Relaxed structures from a DFT study of 2,2,6,6-tetramethyl-3,5-heptanedione (enol) adsorbed on amorphous SiO2 with 2.1 OSiMe3 and 2.1 OH per nm²

They can include metastable forms and reference structures, such as a clean host or a free molecule. Learned potentials proposed many of the starting structures, and made any amorphous part.

A slab (C20H56O62Si32), relaxed in r2SCAN+rVV10 with the first 34 atoms held:
170
Lattice="12.0481 0 0 -0.1842 12.0409 0 0 0 38" pbc="T T F"
H 6.495 8.504 5
H 1.397 2.37 5.221
H 5.891 4.253 5.189
H 11.44 11.547 5.236
O 0.269 11.591 5.618
O 0.771 2.226 5.933
O 8.161 3.645 6.092
H 10.633 4.226 6.212
Si 6.606 3.958 6.436
Si 6.571 8.685 6.449
Si 0.771 0.764 6.654
O 7.192 10.182 6.744
H 2.94 4.14 6.884
Si 9.444 3.98 7.027
O 5.941 2.668 7.147
O 7.549 7.546 7.092
O 5.076 8.57 7.086
O 2.237 0.405 7.21
O 6.488 5.182 7.481
O 9.145 0.083 7.704
O 11.695 0.874 7.784
O 9.067 5.368 7.81
O 3.884 10.753 7.875
O 9.703 2.679 7.951
Si 7.654 6.183 7.968
Si 7.948 10.878 8
Si 3.326 0.06 8.346
Si 10.2 1.178 8.301
Si 4.285 9.267 8.312
O 8.806 9.659 8.647
O 2.967 8.441 8.835
O 6.863 11.426 9.101
O 5.329 9.28 9.562
O 2.308 11.819 9.685
Si 3.012 4.293 8.331
O 3.023 5.89 8.46
O 4.473 1.161 8.66
Si 5.364 2.514 8.664
O 4.378 3.74 8.991
O 1.799 3.599 9.158
O 7.29 6.475 9.505
Si 2.863 7.02 9.569
O 6.54 2.625 9.785
O 10.35 1.099 9.906
Si 9.18 9.469 10.218
O 1.419 6.789 10.275
O 10.664 10.004 10.484
O 11.733 3.27 10.576
O 4.14 7.032 10.581
Si 1.3 3.311 10.676
O 8.999 7.961 10.74
Si 7.091 11.497 10.705
O 9.043 3.161 10.791
Si 10.456 2.353 10.942
Si 4.982 8.393 10.922
O 7.947 0.865 11.047
Si 7.598 2.442 11.002
Si 7.664 7.057 10.956
Si 2 0.286 11.134
O 8.147 10.348 11.11
O 1.965 1.92 11.222
O 0.312 11.815 11.341
O 6.416 7.949 11.526
O 1.709 4.574 11.647
Si 1.181 6.119 11.734
O 5.837 11.335 11.717
Si 11.41 10.603 11.783
O 4 9.248 11.881
O 7.999 5.871 11.973
O 11.711 6.146 12.308
O 0.25 9.362 12.326
O 2.731 11.602 12.263
O 10.758 1.804 12.429
O 7.04 2.789 12.484
O 1.945 7.174 12.727
O 10.336 11.23 12.842
Si 3.363 10.275 12.961
H 7.822 10.168 13.236
Si 1.145 8.471 13.341
Si 5.923 11.333 13.37
Si 10.25 0.685 13.475
Si 8.514 5.716 13.501
O 9.194 4.238 13.589
O 8.7 1.016 13.766
Si 7.347 1.912 13.839
Si 11.261 6.512 13.849
O 9.683 6.826 13.835
O 6.166 0.798 13.925
O 2.276 9.486 13.89
O 7.137 10.391 13.878
O 4.538 10.741 13.95
H 2.039 3.651 14.24
H 9.891 4.153 14.251
O 0.076 7.808 14.373
O 7.274 5.971 14.49
H 0.758 2.506 14.671
H 4.343 3.472 14.776
O 11.549 5.264 14.82
O 11.055 0.786 14.866
H 5.183 5.015 14.948
C 1.458 3.245 15.071
O 7.303 2.78 15.177
H 7.408 6.643 15.188
H 10.899 9.683 15.248
H 5.909 8.464 15.265
C 4.819 4.145 15.494
H 9.226 10.199 15.47
H 2.151 2.723 15.735
Si 0.522 4.586 15.945
H 2.308 6.314 15.891
C 10.225 10.22 15.915
H 4.37 8.585 16.117
H 4.051 4.463 16.202
H 5.287 7.072 16.166
C 5.375 8.16 16.165
Si 6.212 3.252 16.331
Si 10.761 11.958 16.284
H 1.147 11.559 16.387
H 5.033 1.082 16.472
O 8.003 7.572 16.484
H 6.759 10.523 16.522
C 1.611 5.929 16.639
H 8.765 0.947 16.804
H 10.734 3.196 16.766
H 10.175 9.656 16.849
H 0.995 6.762 16.988
H 9.399 7.241 16.964
C 0.409 12.023 17.047
H 7.644 5.133 17.063
H 0.903 1.015 17.219
C 5.549 1.729 17.185
C 11.43 3.893 17.239
H 5.175 10.62 17.3
C 9.641 0.664 17.395
C 6.074 8.659 17.428
C 6.178 10.195 17.386
H 2.2 5.563 17.485
C 7.496 8.121 17.496
H 6.35 1.148 17.649
C 7.161 4.287 17.555
H 10.842 4.689 17.702
O 10.118 7.205 17.691
H 9.975 1.544 17.945
H 4.838 2.002 17.97
H 11.962 3.352 18.026
H 7.938 3.686 18.035
H 0.439 11.498 18.005
H 9.132 11.955 18.123
H 6.508 4.676 18.341
H 6.643 10.593 18.291
H 4.247 8.59 18.564
H 0.047 8.653 18.631
H 5.235 7.136 18.741
C 9.566 7.791 18.736
C 5.272 8.224 18.661
C 8.276 8.265 18.684
H 11.74 6.232 19.322
H 11.128 9.932 19.384
C 11.573 8.948 19.543
H 5.682 8.624 19.589
H 7.85 8.741 19.551
C 10.494 7.917 19.921
C 11.156 6.556 20.182
H 10.407 5.791 20.396
H 0.254 9.028 20.352
H 11.821 6.637 21.044
H 9.335 9.38 21.05
C 9.764 8.384 21.178
H 8.965 7.694 21.456
H 10.471 8.434 22.007

A slab (C20H56O62Si32), relaxed in r2SCAN+rVV10 with the first 34 atoms held:
170
Lattice="12.0481 0 0 -0.1842 12.0409 0 0 0 38" pbc="T T F"
H 6.495 8.504 5
H 1.397 2.37 5.221
H 5.891 4.253 5.189
H 11.44 11.547 5.236
O 0.269 11.591 5.618
O 0.771 2.226 5.933
O 8.161 3.645 6.092
H 10.633 4.226 6.212
Si 6.606 3.958 6.436
Si 6.571 8.685 6.449
Si 0.771 0.764 6.654
O 7.192 10.182 6.744
H 2.94 4.14 6.884
Si 9.444 3.98 7.027
O 5.941 2.668 7.147
O 7.549 7.546 7.092
O 5.076 8.57 7.086
O 2.237 0.405 7.21
O 6.488 5.182 7.481
O 9.145 0.083 7.704
O 11.695 0.874 7.784
O 9.067 5.368 7.81
O 3.884 10.753 7.875
O 9.703 2.679 7.951
Si 7.654 6.183 7.968
Si 7.948 10.878 8
Si 3.326 0.06 8.346
Si 10.2 1.178 8.301
Si 4.285 9.267 8.312
O 8.806 9.659 8.647
O 2.967 8.441 8.835
O 6.863 11.426 9.101
O 5.329 9.28 9.562
O 2.308 11.819 9.685
Si 3.015 4.297 8.331
O 3.029 5.893 8.456
O 4.473 1.16 8.659
Si 5.364 2.512 8.664
O 4.381 3.74 8.992
O 1.801 3.608 9.16
O 7.315 6.454 9.52
Si 2.86 7.019 9.571
O 6.542 2.61 9.786
O 10.339 1.101 9.907
Si 9.193 9.472 10.213
O 1.417 6.783 10.273
O 10.67 10.028 10.47
O 11.735 3.264 10.569
O 4.142 7.027 10.578
Si 1.303 3.321 10.679
O 9.016 7.964 10.731
Si 7.096 11.485 10.702
O 9.038 3.165 10.802
Si 10.455 2.356 10.941
Si 4.981 8.39 10.917
Si 7.6 2.432 11.002
Si 7.679 7.066 10.965
Si 2.001 0.298 11.131
O 7.944 0.852 11.073
O 8.155 10.341 11.107
O 1.978 1.931 11.217
O 0.307 11.846 11.346
O 6.421 7.96 11.513
O 1.7 4.581 11.652
Si 1.171 6.127 11.741
O 5.836 11.299 11.7
Si 11.402 10.63 11.776
O 3.987 9.245 11.864
O 8.021 5.933 12.043
O 11.702 6.159 12.318
O 0.246 9.394 12.316
O 2.737 11.613 12.257
O 10.732 1.825 12.434
O 7.045 2.77 12.488
O 1.933 7.199 12.716
O 10.308 11.254 12.82
Si 3.356 10.274 12.944
H 7.828 10.103 13.232
Si 1.133 8.494 13.332
Si 5.928 11.276 13.348
Si 10.263 0.703 13.491
Si 8.425 5.929 13.621
Si 7.319 1.873 13.831
O 6.174 0.741 13.901
O 8.727 1.072 13.864
Si 11.283 6.527 13.869
O 9.718 6.903 13.866
O 2.268 9.505 13.88
O 7.147 10.352 13.867
O 4.539 10.712 13.936
H 4.233 3.501 14.004
O 8.917 4.446 14.036
H 5.208 4.972 14.19
O 7.154 6.464 14.447
O 0.071 7.857 14.373
H 8.356 3.993 14.684
C 4.656 4.201 14.73
O 11.143 0.751 14.834
O 11.699 5.309 14.815
O 7.131 2.795 15.148
H 3.821 4.692 15.238
H 5.66 8.507 15.235
H 10.475 9.667 15.153
H 7.284 6.987 15.262
H 0.511 2.576 15.746
H 8.998 10.476 15.683
H 1.199 10.933 15.811
H 4.52 1.177 15.939
H 1.935 3.595 15.946
C 10.043 10.287 15.941
Si 5.75 3.331 15.953
H 4.056 8.577 15.959
C 5.08 8.235 16.116
H 5.073 7.146 16.198
Si 10.991 11.862 16.216
C 0.956 3.357 16.366
Si 11.907 4.857 16.389
H 6.317 10.714 16.407
H 9.807 3.581 16.613
C 0.728 11.513 16.61
H 1.484 0.395 16.735
C 4.884 1.865 16.704
O 7.661 7.703 16.793
H 6.892 5.32 16.9
H 9.537 5.291 16.943
H 1.643 6.504 16.868
H 10.056 9.692 16.858
H 4.642 10.757 16.97
C 10.23 4.462 17.1
C 5.649 10.414 17.217
H 9.351 1.115 17.255
H 4.025 2.2 17.293
C 6.37 4.451 17.301
C 0.671 6.264 17.307
H 0.054 7.164 17.267
H 5.549 1.31 17.37
H 1.11 2.953 17.37
C 5.638 8.884 17.379
H 9.007 7.495 17.467
H 0.815 10.932 17.532
C 10.35 0.801 17.572
C 7.07 8.433 17.632
H 10.914 1.698 17.833
H 5.533 4.814 17.906
H 7.056 3.918 17.964
H 5.969 10.915 18.133
H 10.275 4.269 18.175
O 9.657 7.618 18.243
H 0.828 6.01 18.359
H 3.729 8.806 18.375
H 10.235 0.199 18.477
C 4.758 8.498 18.578
H 4.762 7.417 18.735
C 7.747 8.843 18.822
C 9.022 8.405 19.089
H 11.71 8.696 19.23
H 10.982 10.304 19.361
H 5.077 8.98 19.503
H 7.246 9.486 19.525
C 11.154 9.363 19.888
C 9.825 8.727 20.326
H 10.658 6.717 20.403
H 11.763 9.574 20.769
H 8.866 10.631 20.775
C 10.113 7.402 21.052
C 9.083 9.678 21.262
H 9.185 6.918 21.366
H 8.145 9.246 21.615
H 10.716 7.597 21.941
H 9.706 9.883 22.134

A slab (C20H56O62Si32), relaxed in r2SCAN+rVV10 with the first 34 atoms held:
170
Lattice="12.0481 0 0 -0.1842 12.0409 0 0 0 38" pbc="T T F"
H 6.495 8.504 5
H 1.397 2.37 5.221
H 5.891 4.253 5.189
H 11.44 11.547 5.236
O 0.269 11.591 5.618
O 0.771 2.226 5.933
O 8.161 3.645 6.092
H 10.633 4.226 6.212
Si 6.606 3.958 6.436
Si 6.571 8.685 6.449
Si 0.771 0.764 6.654
O 7.192 10.182 6.744
H 2.94 4.14 6.884
Si 9.444 3.98 7.027
O 5.941 2.668 7.147
O 7.549 7.546 7.092
O 5.076 8.57 7.086
O 2.237 0.405 7.21
O 6.488 5.182 7.481
O 9.145 0.083 7.704
O 11.695 0.874 7.784
O 9.067 5.368 7.81
O 3.884 10.753 7.875
O 9.703 2.679 7.951
Si 7.654 6.183 7.968
Si 7.948 10.878 8
Si 3.326 0.06 8.346
Si 10.2 1.178 8.301
Si 4.285 9.267 8.312
O 8.806 9.659 8.647
O 2.967 8.441 8.835
O 6.863 11.426 9.101
O 5.329 9.28 9.562
O 2.308 11.819 9.685
Si 3.014 4.296 8.332
O 3.026 5.893 8.456
O 4.473 1.16 8.659
Si 5.364 2.512 8.663
O 4.381 3.74 8.992
O 1.801 3.607 9.161
O 7.316 6.453 9.521
Si 2.859 7.019 9.571
O 6.542 2.611 9.786
O 10.339 1.1 9.907
Si 9.192 9.472 10.213
O 1.416 6.783 10.275
O 10.669 10.029 10.472
O 11.735 3.263 10.572
O 4.142 7.026 10.577
Si 1.303 3.32 10.68
O 9.016 7.964 10.731
Si 7.096 11.484 10.703
O 9.039 3.165 10.802
Si 10.455 2.355 10.942
Si 4.981 8.389 10.916
Si 7.599 2.432 11.002
Si 7.679 7.066 10.965
Si 2.001 0.297 11.132
O 7.942 0.853 11.074
O 8.154 10.341 11.107
O 1.978 1.93 11.218
O 0.307 11.844 11.35
O 6.42 7.96 11.512
O 1.701 4.581 11.653
Si 1.171 6.126 11.743
O 5.835 11.297 11.699
Si 11.399 10.631 11.78
O 3.985 9.244 11.863
O 8.02 5.935 12.047
O 11.703 6.155 12.324
O 0.239 9.393 12.323
O 2.738 11.612 12.257
O 10.729 1.824 12.436
O 7.044 2.774 12.486
O 1.933 7.2 12.716
O 10.304 11.255 12.823
Si 3.355 10.272 12.943
H 7.828 10.103 13.234
Si 1.131 8.493 13.335
Si 5.927 11.276 13.347
Si 10.258 0.704 13.495
Si 8.419 5.941 13.627
Si 7.313 1.876 13.829
O 6.169 0.743 13.895
O 8.722 1.077 13.866
Si 11.281 6.526 13.874
O 9.717 6.908 13.866
O 2.267 9.505 13.88
O 7.148 10.357 13.869
O 4.539 10.71 13.936
H 4.23 3.518 13.971
O 8.904 4.46 14.057
H 5.205 4.987 14.174
O 7.145 6.489 14.44
O 0.073 7.854 14.377
H 8.326 4.001 14.687
C 4.647 4.214 14.705
O 11.136 0.75 14.839
O 11.688 5.31 14.825
O 7.115 2.798 15.144
H 3.807 4.704 15.206
H 5.618 8.497 15.231
H 10.473 9.665 15.164
H 7.264 6.992 15.269
H 9 10.475 15.706
H 0.517 2.583 15.752
H 1.203 10.928 15.797
H 4.482 1.19 15.9
Si 5.726 3.336 15.936
H 1.934 3.613 15.949
H 4.006 8.553 15.939
C 10.048 10.285 15.956
C 5.032 8.22 16.106
H 5.035 7.131 16.187
Si 10.999 11.86 16.22
C 0.957 3.367 16.372
Si 11.897 4.858 16.398
H 6.253 10.707 16.41
H 9.798 3.578 16.616
C 0.739 11.51 16.597
H 1.497 0.391 16.717
C 4.847 1.87 16.672
O 7.604 7.694 16.82
H 6.869 5.317 16.9
H 1.617 6.523 16.883
H 10.067 9.69 16.873
H 4.571 10.741 16.95
H 9.53 5.286 16.96
C 10.223 4.455 17.109
C 5.576 10.403 17.211
H 9.367 1.1 17.292
H 5.505 1.305 17.336
H 3.988 2.207 17.259
C 6.337 4.45 17.293
C 0.647 6.271 17.321
H 0.02 7.164 17.285
H 1.118 2.962 17.375
C 5.571 8.874 17.375
H 8.942 7.489 17.515
H 0.832 10.931 17.52
C 10.377 0.801 17.586
C 7.001 8.429 17.646
H 10.937 1.706 17.826
H 5.497 4.816 17.89
H 7.013 3.911 17.962
H 5.881 10.907 18.13
H 10.27 4.254 18.183
O 9.582 7.62 18.298
H 3.651 8.79 18.349
H 0.807 6.014 18.372
H 10.293 0.205 18.499
C 4.678 8.485 18.564
H 4.684 7.403 18.72
C 7.663 8.849 18.841
C 8.936 8.415 19.128
H 11.63 8.644 19.324
H 10.938 10.271 19.392
H 4.986 8.968 19.492
H 7.153 9.497 19.533
C 11.075 9.343 19.95
C 9.721 8.75 20.374
H 10.496 6.72 20.516
H 11.669 9.565 20.838
H 8.793 10.683 20.753
C 9.96 7.436 21.138
C 8.986 9.741 21.27
H 9.015 6.987 21.448
H 8.035 9.338 21.623
H 10.555 7.638 22.031
H 9.6 9.959 22.145

A slab (C20H56O62Si32), relaxed in r2SCAN+rVV10 with the first 34 atoms held:
170
Lattice="12.0481 0 0 -0.1842 12.0409 0 0 0 38" pbc="T T F"
H 6.495 8.504 5
H 1.397 2.37 5.221
H 5.891 4.253 5.189
H 11.44 11.547 5.236
O 0.269 11.591 5.618
O 0.771 2.226 5.933
O 8.161 3.645 6.092
H 10.633 4.226 6.212
Si 6.606 3.958 6.436
Si 6.571 8.685 6.449
Si 0.771 0.764 6.654
O 7.192 10.182 6.744
H 2.94 4.14 6.884
Si 9.444 3.98 7.027
O 5.941 2.668 7.147
O 7.549 7.546 7.092
O 5.076 8.57 7.086
O 2.237 0.405 7.21
O 6.488 5.182 7.481
O 9.145 0.083 7.704
O 11.695 0.874 7.784
O 9.067 5.368 7.81
O 3.884 10.753 7.875
O 9.703 2.679 7.951
Si 7.654 6.183 7.968
Si 7.948 10.878 8
Si 3.326 0.06 8.346
Si 10.2 1.178 8.301
Si 4.285 9.267 8.312
O 8.806 9.659 8.647
O 2.967 8.441 8.835
O 6.863 11.426 9.101
O 5.329 9.28 9.562
O 2.308 11.819 9.685
Si 3.019 4.293 8.327
O 3.038 5.89 8.436
O 4.475 1.16 8.66
Si 5.367 2.512 8.669
O 4.384 3.74 8.992
O 1.804 3.599 9.15
O 7.32 6.432 9.532
Si 2.861 7.011 9.553
O 6.53 2.614 9.812
O 10.329 1.089 9.907
O 1.407 6.771 10.229
Si 9.196 9.47 10.214
O 11.73 3.25 10.547
O 10.671 10.025 10.489
O 4.142 7.015 10.562
Si 1.297 3.309 10.665
O 9.001 7.961 10.725
Si 7.095 11.474 10.704
O 9.036 3.162 10.796
Si 10.45 2.349 10.932
Si 4.961 8.39 10.904
Si 7.599 2.429 11.02
Si 7.656 7.077 10.971
Si 2.008 0.289 11.138
O 7.925 0.848 11.087
O 8.176 10.355 11.107
O 1.97 1.924 11.215
O 0.319 11.824 11.367
O 6.405 7.993 11.497
O 1.68 4.577 11.631
Si 1.15 6.124 11.697
O 5.845 11.254 11.705
O 3.945 9.239 11.827
Si 11.408 10.612 11.801
O 7.929 6.016 12.145
O 11.675 6.179 12.249
O 0.229 9.358 12.327
O 2.753 11.617 12.268
O 10.724 1.831 12.43
O 7.107 2.77 12.532
O 1.941 7.175 12.67
Si 3.353 10.257 12.935
O 10.339 11.254 12.868
Si 1.141 8.453 13.32
H 7.973 10.275 13.333
Si 5.946 11.206 13.354
Si 10.302 0.716 13.516
Si 8.255 6.325 13.728
Si 11.225 6.537 13.798
O 9.709 7.061 13.769
O 7.152 10.228 13.84
O 6.22 0.674 13.884
O 8.755 1.033 13.889
Si 7.339 1.827 13.854
O 2.263 9.481 13.857
O 4.56 10.635 13.925
H 7.064 8.209 14.197
H 2.135 3.963 14.266
O 7.137 7.269 14.413
O 0.115 7.766 14.358
H 1.027 2.613 14.557
O 8.449 4.977 14.566
H 7.792 4.279 14.701
O 11.466 5.265 14.724
O 11.201 0.851 14.835
C 1.564 3.436 15.035
O 7.117 2.754 15.148
H 4.775 4.741 15.288
H 0.239 10.159 15.3
H 10.541 9.872 15.371
H 4.204 1.655 15.522
H 2.279 3.007 15.74
Si 0.401 4.613 15.881
C 11.392 10.292 15.908
H 2.165 6.346 16.048
C 5.33 4.673 16.228
H 6.078 5.471 16.223
H 3.315 8.721 16.218
Si 11.397 0.052 16.287
H 3.411 10.477 16.329
H 1.786 0.394 16.4
Si 6.077 2.983 16.449
C 4.778 1.658 16.451
H 10.724 3.013 16.518
H 9.955 7.933 16.51
H 5.212 0.663 16.577
H 9.074 6.403 16.622
C 1.399 5.95 16.72
H 8.993 0.163 16.805
H 11.537 9.698 16.814
H 7.288 10.064 16.795
C 3.158 9.574 16.882
O 5.859 10.395 16.945
H 4.625 4.883 17.038
H 0.786 6.792 17.049
O 8.147 9.525 17.016
C 0.944 0.62 17.059
C 11.274 3.784 17.061
C 9.647 7.14 17.188
H 2.1 9.604 17.153
H 0.967 1.684 17.283
H 4.079 1.83 17.276
C 9.91 0.379 17.358
H 10.542 4.505 17.426
H 1.911 5.541 17.596
H 10.543 6.652 17.576
H 9.862 1.41 17.709
C 5.484 9.467 17.71
C 7.736 8.582 17.831
H 11.759 3.325 17.924
H 8.018 3.53 17.875
H 1.108 0.075 17.993
C 7.129 2.902 17.979
C 4.019 9.449 18.142
H 7.461 1.88 18.173
C 6.407 8.494 18.185
H 9.734 11.763 18.232
H 3.823 7.286 18.306
C 8.834 7.693 18.363
H 4.037 11.593 18.504
H 7.598 5.921 18.615
H 10.165 9.391 18.656
H 6.082 7.704 18.837
H 6.574 3.247 18.855
C 3.632 8.182 18.902
C 3.8 10.675 19.042
H 2.563 8.208 19.125
C 8.29 6.535 19.195
C 9.74 8.576 19.241
H 2.754 10.716 19.356
H 9.119 5.897 19.509
H 10.556 7.972 19.644
H 4.167 8.092 19.85
H 4.423 10.624 19.938
H 7.778 6.883 20.095
H 9.182 9.004 20.077

A slab (C20H56O62Si32), relaxed in r2SCAN+rVV10 with the first 34 atoms held:
170
Lattice="12.0481 0 0 -0.1842 12.0409 0 0 0 38" pbc="T T F"
H 6.495 8.504 5
H 1.397 2.37 5.221
H 5.891 4.253 5.189
H 11.44 11.547 5.236
O 0.269 11.591 5.618
O 0.771 2.226 5.933
O 8.161 3.645 6.092
H 10.633 4.226 6.212
Si 6.606 3.958 6.436
Si 6.571 8.685 6.449
Si 0.771 0.764 6.654
O 7.192 10.182 6.744
H 2.94 4.14 6.884
Si 9.444 3.98 7.027
O 5.941 2.668 7.147
O 7.549 7.546 7.092
O 5.076 8.57 7.086
O 2.237 0.405 7.21
O 6.488 5.182 7.481
O 9.145 0.083 7.704
O 11.695 0.874 7.784
O 9.067 5.368 7.81
O 3.884 10.753 7.875
O 9.703 2.679 7.951
Si 7.654 6.183 7.968
Si 7.948 10.878 8
Si 3.326 0.06 8.346
Si 10.2 1.178 8.301
Si 4.285 9.267 8.312
O 8.806 9.659 8.647
O 2.967 8.441 8.835
O 6.863 11.426 9.101
O 5.329 9.28 9.562
O 2.308 11.819 9.685
Si 3.017 4.298 8.332
O 3.027 5.894 8.452
O 4.473 1.161 8.661
Si 5.366 2.512 8.667
O 4.384 3.742 8.991
O 1.805 3.613 9.166
O 7.32 6.444 9.527
Si 2.855 7.017 9.569
O 6.537 2.612 9.802
O 10.336 1.092 9.907
Si 9.204 9.474 10.209
O 1.41 6.778 10.267
O 10.683 10.03 10.456
O 11.739 3.249 10.569
O 4.141 7.023 10.574
Si 1.306 3.32 10.683
O 9.015 7.966 10.725
Si 7.102 11.474 10.701
O 9.044 3.16 10.797
Si 10.457 2.345 10.943
Si 4.969 8.394 10.91
Si 7.606 2.427 11.01
Si 7.671 7.079 10.966
Si 2.014 0.301 11.136
O 7.935 0.846 11.08
O 8.18 10.352 11.103
O 1.993 1.935 11.221
O 0.317 11.857 11.353
O 6.412 7.983 11.506
O 1.684 4.583 11.66
Si 1.154 6.13 11.738
O 5.848 11.256 11.697
O 3.96 9.244 11.843
Si 11.413 10.632 11.765
O 7.971 5.996 12.108
O 11.687 6.168 12.319
O 0.266 9.395 12.283
O 2.757 11.624 12.263
O 10.724 1.824 12.441
O 7.096 2.764 12.514
O 1.927 7.198 12.708
O 10.317 11.247 12.815
Si 3.359 10.27 12.942
Si 1.136 8.502 13.318
H 7.963 10.235 13.342
Si 5.951 11.21 13.343
Si 10.29 0.692 13.507
H 4.298 2.992 13.692
Si 8.302 6.183 13.704
Si 7.338 1.833 13.843
H 5.035 4.597 13.805
O 9.703 7.004 13.824
O 7.136 10.218 13.839
O 6.217 0.678 13.875
O 8.75 1.041 13.891
Si 11.247 6.574 13.86
O 2.267 9.508 13.871
O 4.564 10.653 13.933
H 6.968 7.921 14.255
C 4.535 3.811 14.377
O 8.596 4.773 14.391
O 0.061 7.888 14.352
O 7.116 6.99 14.456
H 3.592 4.221 14.742
H 7.939 4.152 14.748
O 11.181 0.735 14.835
O 11.61 5.371 14.853
O 7.074 2.754 15.145
H 2.548 6.21 15.106
H 10.49 9.651 15.115
H 1.696 3.102 15.258
H 1.309 10.899 15.686
Si 5.587 3.241 15.802
H 9.067 10.491 15.75
H 0.145 2.665 15.944
C 10.121 10.265 15.938
H 4.581 0.988 16.013
C 1.016 3.303 16.09
Si 0.567 5.097 16.133
C 2.066 6.192 16.086
Si 11.107 11.819 16.204
H 6.387 5.501 16.43
H 1.805 7.218 16.351
C 0.863 11.485 16.492
H 1.603 0.382 16.57
C 4.829 1.802 16.697
H 9.423 4.906 16.665
H 2.805 5.836 16.81
H 10.161 9.651 16.841
H 10.366 3.438 16.881
H 1.514 3.013 17.019
C 5.989 4.632 16.961
H 3.908 2.115 17.195
H 10.093 7.344 17.215
H 9.552 1.055 17.417
C 9.854 4.241 17.409
H 1.01 10.932 17.423
H 5.501 1.41 17.464
H 5.089 4.951 17.493
O 11.877 5.573 17.525
C 10.561 0.702 17.642
H 8.527 6.624 17.618
H 6.72 4.32 17.71
H 11.163 1.563 17.939
H 9.052 3.781 17.987
C 9.422 7.086 18.037
C 10.822 4.977 18.329
H 10.492 0.032 18.504
H 9.111 8.014 18.523
H 1.168 5.451 18.725
H 1.896 1.583 19.093
C 10.123 6.182 19.056
H 11.872 7.482 19.124
C 11.427 3.994 19.304
O 1.601 4.848 19.357
H 3.091 2.808 19.562
H 8.321 5.06 19.594
H 10.747 3.238 19.671
C 0.648 3.95 19.737
C 11.168 7.009 19.811
C 2.32 2.135 19.937
C 9.093 5.67 20.067
H 11.768 1.372 20.365
H 10.668 7.8 20.375
H 11.728 6.395 20.519
H 8.592 6.52 20.536
H 2.789 1.414 20.611
C 1.224 2.916 20.682
H 9.566 5.082 20.855
C 0.167 1.938 21.184
H 2.629 4.331 21.565
H 11.418 2.454 21.724
H 0.63 1.226 21.87
C 1.847 3.644 21.884
H 1.087 4.215 22.423
H 2.281 2.917 22.573

A slab (C9H36O60Si32), relaxed in r2SCAN+rVV10 with the first 34 atoms held:
137
Lattice="12.0481 0 0 -0.1842 12.0409 0 0 0 31" pbc="T T F"
H 6.495 8.504 5
H 1.397 2.37 5.221
H 5.891 4.253 5.189
H 11.44 11.547 5.236
O 0.269 11.591 5.618
O 0.771 2.226 5.933
O 8.161 3.645 6.092
H 10.633 4.226 6.212
Si 6.606 3.958 6.436
Si 6.571 8.685 6.449
Si 0.771 0.764 6.654
O 7.192 10.182 6.744
H 2.94 4.14 6.884
Si 9.444 3.98 7.027
O 5.941 2.668 7.147
O 7.549 7.546 7.092
O 5.076 8.57 7.086
O 2.237 0.405 7.21
O 6.488 5.182 7.481
O 9.145 0.083 7.704
O 11.695 0.874 7.784
O 9.067 5.368 7.81
O 3.884 10.753 7.875
O 9.703 2.679 7.951
Si 7.654 6.183 7.968
Si 7.948 10.878 8
Si 3.326 0.06 8.346
Si 10.2 1.178 8.301
Si 4.285 9.267 8.312
O 8.806 9.659 8.647
O 2.967 8.441 8.835
O 6.863 11.426 9.101
O 5.329 9.28 9.562
O 2.308 11.819 9.685
Si 3.013 4.298 8.332
O 3.022 5.894 8.465
O 4.473 1.162 8.66
Si 5.366 2.514 8.668
O 4.38 3.742 8.989
O 1.799 3.614 9.164
O 7.3 6.468 9.513
Si 2.858 7.023 9.577
O 6.532 2.627 9.802
O 10.346 1.096 9.903
Si 9.186 9.471 10.214
O 1.418 6.796 10.288
O 10.677 10.001 10.449
O 11.728 3.272 10.564
O 4.136 7.037 10.588
Si 1.294 3.321 10.678
O 9.001 7.963 10.744
Si 7.097 11.494 10.706
O 9.043 3.165 10.788
Si 10.454 2.352 10.935
Si 4.976 8.401 10.922
O 7.953 0.863 11.044
Si 7.602 2.438 11.011
Si 7.664 7.065 10.96
Si 2.002 0.301 11.129
O 8.162 10.353 11.105
O 1.97 1.934 11.218
O 0.308 11.84 11.32
O 6.409 7.951 11.53
O 1.68 4.582 11.662
Si 1.161 6.129 11.747
Si 11.43 10.603 11.741
O 5.848 11.329 11.72
O 3.991 9.258 11.874
O 7.976 5.901 12.014
O 0.306 9.373 12.242
O 11.684 6.178 12.311
O 2.732 11.62 12.261
O 10.759 1.798 12.415
O 7.085 2.774 12.51
O 1.925 7.173 12.752
O 10.351 11.199 12.812
Si 3.363 10.291 12.956
Si 1.141 8.501 13.319
H 7.908 10.255 13.337
Si 5.938 11.311 13.376
Si 10.293 0.657 13.457
Si 8.511 5.722 13.533
O 9.199 4.261 13.658
O 8.742 0.967 13.777
Si 11.242 6.577 13.847
O 9.655 6.857 13.84
O 6.206 0.775 13.929
Si 7.395 1.879 13.855
O 2.271 9.506 13.881
O 7.114 10.322 13.879
O 4.543 10.737 13.946
H 9.928 4.195 14.287
O 0.016 7.911 14.333
O 7.292 5.894 14.59
H 6.824 6.733 14.577
O 11.167 0.738 14.799
H 1.883 3.367 14.79
O 11.591 5.361 14.843
O 7.37 2.747 15.19
H 4.309 3.115 15.275
H 0.443 2.576 15.424
H 2.508 6.29 15.412
H 10.296 9.748 15.354
H 5.012 4.726 15.468
C 1.237 3.284 15.668
H 8.883 10.696 15.83
H 1.098 10.817 15.866
C 4.829 3.776 15.973
Si 0.545 4.944 16.113
C 9.911 10.445 16.103
C 1.892 6.213 16.311
Si 10.984 11.958 16.25
H 1.837 2.863 16.479
Si 6.425 3.005 16.527
H 1.487 7.202 16.534
H 1.525 0.339 16.645
C 0.698 11.498 16.621
H 5.518 0.707 16.699
H 4.16 3.958 16.818
H 7.685 5.035 17.118
H 2.552 5.929 17.134
H 9.876 9.912 17.057
H 9.528 1.499 17.181
C 6.101 1.363 17.35
C 10.483 1.09 17.523
H 10.646 4.25 17.474
H 7.035 0.849 17.593
C 11.512 4.897 17.627
H 0.776 10.999 17.591
H 11.162 1.927 17.698
C 7.389 4.129 17.65
H 11.139 5.897 17.863
H 8.291 3.637 18.022
H 5.545 1.493 18.282
H 10.312 0.593 18.481
H 6.794 4.423 18.519
H 0.007 4.53 18.501
